Relaxed crystal structures

HgS (Fm-3m), relaxed in r2SCAN:
{"group": "Fm-3m", "cell": {"a": 5.518}, "sites": [["Hg", "4a", 0, 0, 0], ["S", "4b", 0.5, 0.5, 0.5]]}

CdMn4S5 (I4/m), relaxed in r2SCAN:
{"group": "I4/m", "cell": {"a": 8.279, "c": 5.239}, "sites": [["Mn", "8h", 0.1987, 0.3965, 0], ["Cd", "2a", 0, 0, 0], ["S", "2b", 0, 0, 0.5], ["S", "8h", 0.3088, 0.1059, 0]]}

Mg4CdS5 (R-3m), relaxed in r2SCAN:
{"group": "R-3m", "cell": {"a": 3.716, "c": 45.595}, "sites": [["Cd", "3a", 0, 0, 0], ["Mg", "6c", 0, 0, 0.1994], ["Mg", "6c", 0, 0, 0.4017], ["S", "3b", 0, 0, 0.5], ["S", "6c", 0, 0, 0.1011], ["S", "6c", 0, 0, 0.2974]]}

Mg4FeS5 (R-3m), relaxed in r2SCAN:
{"group": "R-3m", "cell": {"a": 3.66, "c": 44.681}, "sites": [["Fe", "3a", 0, 0, 0], ["Mg", "6c", 0, 0, 0.2004], ["Mg", "6c", 0, 0, 0.3989], ["S", "3b", 0, 0, 0.5], ["S", "6c", 0, 0, 0.0993], ["S", "6c", 0, 0, 0.3017]]}

MgMn4S5 (R-3m), relaxed in r2SCAN:
{"group": "R-3m", "cell": {"a": 3.662, "c": 44.87}, "sites": [["Mg", "3a", 0, 0, 0], ["Mn", "6c", 0, 0, 0.1999], ["Mn", "6c", 0, 0, 0.4002], ["S", "3b", 0, 0, 0.5], ["S", "6c", 0, 0, 0.1002], ["S", "6c", 0, 0, 0.2998]]}

MgMn4S5 (I4/mmm), relaxed in r2SCAN:
{"group": "I4/mmm", "cell": {"a": 3.661, "c": 25.868}, "sites": [["Mg", "2a", 0, 0, 0], ["Mn", "4e", 0, 0, 0.2001], ["Mn", "4e", 0, 0, 0.3995], ["S", "2b", 0, 0, 0.5], ["S", "4e", 0, 0, 0.1004], ["S", "4e", 0, 0, 0.2998]]}

Mg4GeS5 (R-3m), relaxed in r2SCAN:
{"group": "R-3m", "cell": {"a": 3.714, "c": 45.629}, "sites": [["Ge", "3a", 0, 0, 0], ["Mg", "6c", 0, 0, 0.1994], ["Mg", "6c", 0, 0, 0.4017], ["S", "3b", 0, 0, 0.5], ["S", "6c", 0, 0, 0.1011], ["S", "6c", 0, 0, 0.2974]]}

Mg4CdS5 (P3m1), relaxed in r2SCAN:
{"group": "P3m1", "cell": {"a": 4.055, "c": 32.623}, "sites": [["Mg", "1a", 0, 0, 0], ["Mg", "1a", 0, 0, 0.1967], ["Mg", "1a", 0, 0, 0.3936], ["Mg", "1a", 0, 0, 0.5905], ["Mg", "1a", 0, 0, 0.7954], ["Mg", "1b", "1/3", "2/3", 0.0983], ["Mg", "1b", "1/3", "2/3", 0.2952], ["Mg", "1b", "1/3", "2/3", 0.492], ["Cd", "1b", "1/3", "2/3", 0.6916], ["Cd", "1b", "1/3", "2/3", 0.8963], ["S", "1a", 0, 0, 0.1215], ["S", "1a", 0, 0, 0.3184], ["S", "1a", 0, 0, 0.5152], ["S", "1a", 0, 0, 0.72], ["S", "1a", 0, 0, 0.9247], ["S", "1b", "1/3", "2/3", 0.023], ["S", "1b", "1/3", "2/3", 0.2199], ["S", "1b", "1/3", "2/3", 0.4168], ["S", "1b", "1/3", "2/3", 0.6134], ["S", "1b", "1/3", "2/3", 0.8181]]}

Mg4CdS5 (Cmc21), relaxed in r2SCAN:
{"group": "Cmc2_1", "cell": {"a": 20.267, "b": 7.015, "c": 6.526}, "sites": [["Cd", "4a", 0, 0.3294, 0], ["Mg", "8b", 0.2013, 0.334, 0.0003], ["Mg", "8b", 0.3981, 0.3335, 0.0004], ["S", "4a", 0, 0.3225, 0.3912], ["S", "8b", 0.2002, 0.3354, 0.3776], ["S", "8b", 0.396, 0.3374, 0.3761]]}
